Relaxed point defects in BiSb3Te6 (R-3m)

Each is one defect in a periodic cell, named by the atoms that it adds and removes. Nearby atoms may have rearranged, and its site needn't be the most stable one. Unless it was free, the lattice is the bulk crystal's, which may come from another functional.

One interstitial Sb atom (Bi6Sb19Te36, charge +3), relaxed in r2SCAN+rVV10:
61
Lattice="-4.3144 -2.4909 -10.3679 8.6287 4.9818 -10.3679 0 -14.9454 0" pbc="T T T"
Sb 4.428 -0.068 -18.807
Bi 4.245 -7.45 -18.585
Te 2.252 -13.643 -17.144
Te 4.326 -2.503 -17.072
Te 4.282 -10.026 -16.952
Te 2.069 -6.161 -16.923
Sb 0.008 0.002 -15.555
Te 2.127 -8.765 -14.174
Te 6.544 -8.721 -14.153
Te 4.304 -4.872 -14.181
Te 6.413 -1.252 -14.172
Te 4.312 2.491 -14.071
Te 0.01 -4.997 -14.04
Te -0.077 -12.413 -13.923
Te 2.154 -1.331 -13.925
Bi 4.332 -7.401 -12.52
Sb 0.054 -7.528 -12.444
Sb 6.451 -3.663 -12.44
Sb 6.524 3.767 -12.439
Sb 2.23 -11.164 -12.337
Sb -2.22 -11.146 -12.285
Sb -2.155 -3.864 -12.305
Sb 2.179 -3.819 -12.283
Sb 4.389 0.043 -12.337
Bi -0.09 -14.994 -12.04
Te 4.329 -9.868 -10.459
Te 6.561 1.209 -10.462
Te 2.157 -13.697 -10.371
Te 0.006 -9.974 -10.372
Te -2.124 -6.281 -10.37
Te 2.157 -6.226 -10.371
Te 6.44 -6.171 -10.368
Te 4.31 -2.479 -10.369
Te -2.245 -13.661 -10.278
Te -0.013 -2.583 -10.279
Bi 4.405 2.541 -8.701
Sb 2.135 -8.636 -8.456
Sb 6.534 -1.306 -8.457
Sb -0.073 -12.493 -8.402
Sb 6.468 -8.583 -8.436
Sb 2.085 -1.286 -8.406
Sb -2.209 -16.218 -8.301
Sb -2.134 -8.789 -8.301
Sb 4.262 -4.924 -8.297
Bi -0.015 -5.051 -8.219
Te 2.162 -11.122 -6.814
Te 4.393 -0.04 -6.815
Te 0.005 -14.941 -6.671
Te 4.305 -7.455 -6.7
Te -2.096 -11.2 -6.568
Te 0.011 -7.581 -6.558
Te -2.228 -3.731 -6.587
Te 2.19 -3.685 -6.567
Te 2.246 -6.29 -3.819
Te 0.033 -2.425 -3.788
Te -0.009 -9.95 -3.67
Te 2.065 1.191 -3.596
Bi 0.071 -5 -2.155
Sb -0.11 -12.386 -1.933
Te 0 -14.944 -0.003
Te 0.001 -7.47 -0.004

One interstitial Sb atom (Bi6Sb19Te36, charge +4, atomic moments summing to 0.6 μB), loosely relaxed in r2SCAN+rVV10:
61
Lattice="-4.3144 -2.4909 -10.3679 8.6287 4.9818 -10.3679 0 -14.9454 0" pbc="T T T"
Sb 4.313 -0.063 -18.655
Bi 4.28 -7.522 -18.645
Te 4.299 -10.063 -16.984
Te 2.118 -6.169 -16.976
Te 4.331 -2.563 -17.045
Te 2.221 1.28 -16.96
Te 0.049 -12.407 -14.169
Te 2.113 -8.745 -14.183
Te 4.322 -4.905 -14.178
Te 6.426 -1.271 -14.184
Te 2.219 -1.228 -14.169
Te 6.525 -8.73 -14.053
Te 4.322 2.497 -14.112
Te -0.047 -4.96 -14.033
Sb -2.062 -11.213 -12.485
Bi 4.262 -7.412 -12.452
Sb 2.204 -3.653 -12.486
Sb 2.187 -11.152 -12.418
Sb 0.039 -7.46 -12.441
Sb 6.499 -3.709 -12.44
Sb 4.376 -0.004 -12.423
Sb 6.437 3.715 -12.429
Bi 0.198 -14.828 -12.289
Sb -2.187 -4.039 -12.128
Te -4.251 -10.038 -10.388
Te 0.009 -9.947 -10.398
Te 4.313 -9.907 -10.394
Te 2.128 -6.135 -10.387
Te 4.333 -2.491 -10.394
Te 6.517 1.212 -10.394
Te 2.224 1.286 -10.361
Te -2.158 -13.69 -10.348
Te 8.534 -10.016 -10.298
Te -2.155 -6.371 -10.32
Te 6.346 -6.155 -10.318
Te 0.007 -2.495 -10.348
Sb -0.086 -12.402 -8.556
Sb 2.15 -8.504 -8.588
Sb 6.654 -1.361 -8.586
Sb 2.157 -1.342 -8.555
Sb -2.374 -1.372 -8.527
Bi 4.463 2.575 -8.472
Sb 6.421 -8.691 -8.284
Bi -0.061 -4.986 -8.278
Sb -2.103 -8.814 -8.231
Sb 4.259 -4.887 -8.231
Te -0.098 -15 -6.803
Te 2.145 -10.991 -6.774
Te 4.498 -0.12 -6.769
Te 4.26 -7.423 -6.682
Te -2.089 -11.249 -6.602
Te 0.031 -7.54 -6.611
Te -2.252 -3.698 -6.617
Te 2.155 -3.658 -6.606
Sb 2.199 1.271 -5.788
Te 2.229 -6.261 -3.806
Te -0.006 -10.012 -3.665
Te 0.016 -2.438 -3.689
Te 2.04 -13.765 -3.096
Bi 0.027 -5.057 -2.084
Sb -0.278 -12.324 -1.761

Te in place of one Sb atom (Bi12Sb35Te73, charge +1), relaxed in r2SCAN+rVV10:
120
Lattice="-4.3144 -12.4545 10.3679 -12.9431 2.4909 10.3679 -12.9431 -2.4909 -10.3679" pbc="T T T"
Te -12.942 -2.491 -10.363
Te -15.054 -3.709 -6.62
Te -10.858 -3.701 -6.595
Te -15.038 -6.26 -3.758
Te -8.606 -2.429 -3.77
Te -12.922 -2.486 -3.712
Te -17.241 -2.425 -3.749
Sb -15.103 -8.728 -2.012
Bi -17.269 -5.011 -2.038
Sb -12.946 -5.017 -2.014
Bi -8.629 -4.985 -2.041
Te -15.12 -1.252 -1.963
Sb -19.438 -1.239 -2.005
Sb -10.758 -1.246 -2.013
Sb -6.485 -1.246 -2.006
Te -19.415 -11.206 0.003
Te -15.099 -11.21 0.004
Te -21.568 -7.471 0.004
Te -17.257 -7.472 0.006
Te -12.942 -7.466 -0.006
Te -23.728 -3.736 0.004
Te -19.42 -3.743 0.014
Te -15.098 -3.739 -0.016
Te -10.776 -3.729 0.003
Te -6.472 -3.735 -0.002
Te -21.57 -0.003 0
Te -12.952 -0.011 -0.042
Te -8.634 -0.003 -0.012
Te -4.317 0.001 0.001
Sb -19.4 -13.702 1.995
Sb -15.116 -13.702 2.003
Bi -17.264 -9.968 2.035
Sb -21.565 -9.942 2.001
Sb -12.927 -9.945 1.991
Sb -23.713 -6.22 2
Sb -19.419 -6.222 2.004
Sb -15.079 -6.241 2.018
Sb -10.78 -6.222 2.004
Sb -6.448 -6.222 2.002
Sb -25.882 -2.472 2.003
Bi -21.568 -2.49 2.041
Sb -17.249 -2.473 2.006
Bi -12.93 -2.488 2.049
Sb -8.615 -2.479 2
Bi -4.31 -2.486 2.041
Te -21.593 -12.462 3.683
Te -12.946 -12.46 3.687
Te -15.047 -8.694 3.748
Te -10.846 -8.693 3.746
Te -6.419 -8.69 3.75
Te -25.898 -4.987 3.688
Te -17.267 -4.985 3.689
Te -8.638 -4.987 3.688
Te -17.266 -12.522 3.752
Te -23.687 -8.691 3.751
Te -19.476 -8.712 3.778
Te -21.582 -5.05 3.759
Te -12.95 -5.045 3.757
Te -4.323 -5.047 3.755
Te -19.362 -1.22 3.752
Te -15.162 -1.219 3.752
Te -10.734 -1.222 3.755
Te -6.521 -1.21 3.768
Te -23.682 -11.236 6.608
Te -19.463 -11.226 6.592
Te -15.029 -11.228 6.606
Te -10.829 -11.232 6.614
Te -25.883 -7.41 6.607
Te -17.246 -7.396 6.598
Te -8.618 -7.407 6.613
Te -23.773 -3.763 6.601
Te -19.349 -3.756 6.614
Te -15.146 -3.756 6.613
Te -10.722 -3.761 6.613
Te -6.525 -3.767 6.611
Te -12.935 0.068 6.61
Te -21.562 -7.461 6.664
Te -12.924 -7.458 6.673
Te -4.305 -7.472 6.678
Te -17.242 0.011 6.673
Te -8.625 0.002 6.676
Bi -25.901 -9.969 8.323
Bi -8.636 -9.969 8.326
Bi -17.253 -9.95 8.319
Bi -12.946 -2.491 8.326
Sb -21.593 -9.966 8.355
Sb -12.95 -9.975 8.363
Sb -4.326 -9.986 8.366
Sb -23.75 -6.23 8.356
Sb -19.409 -6.224 8.36
Sb -15.115 -6.221 8.357
Sb -10.784 -6.227 8.36
Sb -6.494 -6.239 8.365
Sb -17.265 -2.504 8.364
Sb -8.644 -2.514 8.368
Sb -15.101 1.242 8.357
Sb -10.813 1.241 8.365
Te -21.579 -12.454 10.347
Te -23.726 -8.722 10.358
Te -19.42 -8.718 10.355
Te -15.106 -8.718 10.357
Te -10.783 -8.716 10.369
Te -21.572 -4.981 10.361
Te -17.259 -4.979 10.362
Te -12.943 -4.979 10.364
Te -15.097 -1.243 10.372
Sb -23.72 -11.201 12.382
Sb -19.415 -11.197 12.382
Sb -15.065 -11.201 12.382
Sb -10.776 -11.211 12.368
Bi -21.559 -7.46 12.401
Bi -12.938 -7.455 12.397
Sb -17.246 -7.446 12.363
Sb -15.101 -3.731 12.374
Te -21.578 -10.026 14.12
Te -17.271 -9.971 14.052
Te -12.967 -10.032 14.113
Te -15.163 -6.204 14.117
Te -19.35 -8.743 16.984
Te -15.158 -8.749 16.981

Te in place of one Bi atom (Bi11Sb36Te73, charge +1), relaxed in r2SCAN+rVV10:
120
Lattice="-4.3144 -12.4545 10.3679 -12.9431 2.4909 10.3679 -12.9431 -2.4909 -10.3679" pbc="T T T"
Te -15.052 -3.708 -6.616
Te -10.851 -3.713 -6.621
Te -15.041 -6.248 -3.757
Te -17.248 -2.431 -3.764
Te -8.62 -2.427 -3.766
Te -12.936 -2.487 -3.706
Sb -15.1 -8.726 -2.007
Bi -17.271 -4.99 -2.04
Sb -12.959 -5.01 -2.022
Bi -8.636 -4.987 -2.039
Sb -10.787 -1.25 -2.028
Sb -19.42 -1.243 -2.022
Sb -15.132 -1.247 -2.026
Sb -6.49 -1.24 -2.02
Te -15.097 -11.207 0.001
Te -17.247 -7.465 0.014
Te -12.942 -7.47 0.003
Te -8.637 -7.469 0.007
Te -19.404 -3.73 0.008
Te -15.077 -3.722 0.043
Te -10.803 -3.726 0.026
Te -6.478 -3.726 -0.005
Te -21.569 -0.003 -0.003
Te -17.271 -0.008 -0.015
Te -12.946 -0.02 0.019
Te -4.321 -0.002 -0.009
Sb -19.398 -13.697 2.001
Sb -15.099 -13.698 2.003
Bi -17.251 -9.961 2.04
Sb -21.566 -9.945 1.999
Sb -12.935 -9.945 2.003
Sb -23.71 -6.223 2.002
Sb -19.422 -6.228 2.01
Sb -15.1 -6.228 1.987
Sb -10.775 -6.221 1.987
Sb -6.442 -6.225 2.009
Sb -25.877 -2.465 2
Bi -21.566 -2.483 2.037
Sb -17.259 -2.49 1.983
Te -12.943 -2.486 2.012
Sb -8.611 -2.493 1.975
Bi -4.308 -2.48 2.04
Te -21.582 -12.459 3.687
Te -12.955 -12.463 3.692
Te -19.483 -8.698 3.749
Te -25.896 -4.983 3.684
Te -17.279 -4.994 3.695
Te -12.953 -4.986 3.745
Te -8.63 -4.983 3.683
Te -10.814 -1.259 3.703
Te -15.117 -1.249 3.737
Te -17.27 -12.524 3.751
Te -23.682 -8.689 3.753
Te -15.048 -8.69 3.758
Te -10.849 -8.682 3.758
Te -6.416 -8.69 3.758
Te -21.592 -5.047 3.755
Te -4.316 -5.041 3.755
Te -19.364 -1.221 3.756
Te -6.545 -1.219 3.751
Te -23.678 -11.235 6.604
Te -19.469 -11.243 6.609
Te -15.04 -11.235 6.606
Te -10.833 -11.233 6.597
Te -25.882 -7.414 6.611
Te -17.248 -7.413 6.607
Te -12.931 -7.433 6.644
Te -8.61 -7.4 6.615
Te -23.785 -3.759 6.613
Te -19.36 -3.759 6.615
Te -15.151 -3.76 6.618
Te -10.714 -3.759 6.627
Te -6.512 -3.76 6.621
Te -17.22 -0.011 6.643
Te -12.937 0.068 6.623
Te -21.567 -7.466 6.675
Te -4.304 -7.468 6.682
Te -8.648 -0.011 6.658
Bi -25.899 -9.975 8.328
Bi -17.267 -9.971 8.326
Bi -8.634 -9.972 8.328
Bi -12.946 -2.492 8.342
Sb -21.597 -9.985 8.359
Sb -12.947 -9.986 8.352
Sb -4.325 -9.988 8.367
Sb -23.761 -6.237 8.362
Sb -19.415 -6.231 8.351
Sb -15.112 -6.218 8.359
Sb -10.787 -6.228 8.365
Sb -6.493 -6.241 8.368
Sb -17.256 -2.504 8.364
Sb -8.649 -2.51 8.369
Sb -15.097 1.245 8.361
Sb -10.811 1.243 8.365
Te -12.935 -12.448 10.335
Te -4.319 -12.454 10.363
Te -23.729 -8.718 10.367
Te -19.42 -8.728 10.37
Te -15.099 -8.728 10.36
Te -10.793 -8.722 10.36
Te -6.474 -8.716 10.367
Te -17.26 -4.984 10.363
Te -12.947 -4.991 10.364
Te -8.632 -4.985 10.366
Te -15.107 -1.245 10.365
Te -10.786 -1.245 10.368
Sb -15.095 -11.189 12.341
Sb -23.714 -11.211 12.371
Sb -19.407 -11.193 12.352
Sb -10.783 -11.206 12.373
Bi -21.569 -7.469 12.415
Bi -12.933 -7.467 12.408
Sb -17.241 -7.444 12.376
Sb -15.095 -3.731 12.373
Te -17.268 -9.97 14.047
Te -21.579 -10.039 14.126
Te -12.965 -10.041 14.117
Te -15.157 -6.2 14.124
Te -19.349 -8.744 16.982
Te -15.154 -8.747 16.981

Sb in place of one Te atom (Bi12Sb37Te71, charge -1), relaxed in r2SCAN+rVV10:
120
Lattice="-4.3144 -12.4545 10.3679 -12.9431 2.4909 10.3679 -12.9431 -2.4909 -10.3679" pbc="T T T"
Te -12.954 -2.492 -10.352
Te -15.053 -3.708 -6.602
Te -10.851 -3.713 -6.613
Te -8.613 -2.423 -3.752
Te -15.049 -6.259 -3.733
Te -12.938 -2.497 -3.685
Te -17.251 -2.449 -3.737
Sb -15.117 -8.729 -1.968
Bi -17.272 -5.003 -2.005
Sb -12.961 -5 -2.002
Bi -8.639 -4.987 -2.034
Sb -19.422 -1.288 -1.966
Sb -15.129 -1.255 -2.015
Sb -10.784 -1.229 -2.015
Sb -6.488 -1.237 -2
Te -19.411 -11.208 0.023
Te -15.102 -11.217 -0.004
Te -21.569 -7.481 0.025
Te -17.261 -7.487 0.026
Te -12.94 -7.479 0.01
Te -23.734 -3.746 0.019
Te -19.418 -3.717 -0.011
Te -15.099 -3.733 0.013
Te -10.782 -3.735 0.005
Te -6.472 -3.738 0.006
Te -21.577 -0.005 0.012
Te -17.254 0 0.003
Te -8.632 -0.002 0.007
Te -4.311 0 0.014
Sb -19.39 -13.684 2.018
Sb -15.11 -13.685 2.011
Sb -12.948 -9.954 1.995
Sb -23.706 -6.231 2.014
Sb -15.082 -6.233 1.998
Sb -10.784 -6.222 2.008
Sb -6.454 -6.23 2.002
Sb -25.88 -2.472 2.014
Bi -21.562 -2.5 2.043
Sb -17.264 -2.488 1.992
Bi -12.932 -2.483 2.045
Sb -8.615 -2.471 2.01
Bi -4.305 -2.486 2.049
Sb -21.482 -9.893 2.193
Bi -17.326 -9.912 2.187
Sb -19.415 -6.327 2.185
Te -21.584 -12.466 3.729
Te -12.96 -12.463 3.696
Te -10.855 -8.697 3.749
Te -25.902 -4.993 3.698
Te -17.261 -4.995 3.722
Te -8.636 -4.991 3.698
Te -17.272 -12.527 3.791
Te -23.69 -8.684 3.8
Te -15.042 -8.688 3.781
Te -6.422 -8.694 3.759
Te -4.327 -5.053 3.764
Te -21.596 -5.045 3.803
Te -12.952 -5.049 3.757
Te -19.366 -1.221 3.755
Te -15.169 -1.226 3.75
Te -10.732 -1.216 3.766
Te -6.532 -1.216 3.762
Sb -19.469 -8.696 3.964
Te -23.675 -11.234 6.627
Te -19.463 -11.239 6.594
Te -15.044 -11.241 6.612
Te -10.83 -11.228 6.631
Te -25.887 -7.407 6.624
Te -17.238 -7.408 6.604
Te -8.616 -7.403 6.637
Te -23.786 -3.757 6.615
Te -19.352 -3.762 6.618
Te -15.147 -3.76 6.618
Te -10.713 -3.764 6.631
Te -6.522 -3.774 6.638
Te -12.934 0.063 6.62
Te -21.556 -7.466 6.651
Te -12.924 -7.458 6.691
Te -4.309 -7.47 6.699
Te -17.247 0.01 6.682
Te -8.626 -0.002 6.697
Sb -21.606 -10 8.341
Bi -17.255 -9.978 8.314
Sb -23.763 -6.237 8.347
Bi -12.944 -2.499 8.336
Bi -25.925 -9.96 8.359
Sb -12.908 -9.952 8.413
Bi -8.621 -9.959 8.36
Sb -4.332 -9.972 8.407
Sb -19.417 -6.241 8.356
Sb -15.105 -6.23 8.363
Sb -10.766 -6.229 8.402
Sb -6.489 -6.238 8.398
Sb -17.265 -2.507 8.376
Sb -8.631 -2.527 8.407
Sb -15.099 1.248 8.369
Sb -10.802 1.242 8.365
Te -10.809 -8.734 10.343
Te -17.256 -12.451 10.37
Te -23.724 -8.717 10.367
Te -19.41 -8.719 10.372
Te -15.106 -8.718 10.373
Te -21.568 -4.985 10.368
Te -17.261 -4.985 10.37
Te -12.94 -4.982 10.382
Te -15.104 -1.251 10.37
Sb -23.716 -11.209 12.369
Sb -19.42 -11.207 12.375
Sb -15.082 -11.209 12.377
Sb -10.782 -11.192 12.381
Bi -21.564 -7.47 12.405
Sb -17.251 -7.46 12.369
Bi -12.927 -7.473 12.413
Sb -15.103 -3.736 12.382
Te -21.588 -10.032 14.127
Te -17.269 -9.971 14.065
Te -12.95 -10.029 14.132
Te -15.157 -6.206 14.124
Te -15.153 -8.754 16.996
Te -19.347 -8.745 16.996
